Relaxed crystal structures

Ag2GeTeS2 (Cc), relaxed in r2SCAN+rVV10:
{"group": "Cc", "cell": {"a": 12.358, "b": 7.193, "c": 6.614, "beta": 90.51}, "sites": [["Ag", "4a", 0.16, 0.18, 0.97], ["Ag", "4a", 0.8728, 0.1269, 0.0194], ["Ge", "4a", 0.002, 0.3484, 0.4764], ["S", "4a", 0.9982, 0.3595, 0.8353], ["S", "4a", 0.8556, 0.197, 0.3892], ["Te", "4a", 0.179, 0.1966, 0.3845]]}

Ag2GeTeS2 (Cmc21), relaxed in r2SCAN+rVV10:
{"group": "Cmc2_1", "cell": {"a": 11.927, "b": 7.206, "c": 6.915}, "sites": [["Ag", "8b", 0.1769, 0.1456, 0.01], ["Ge", "4a", 0, 0.3167, 0.4476], ["Te", "4a", 0, 0.3375, 0.8308], ["S", "8b", 0.1576, 0.1773, 0.3701]]}
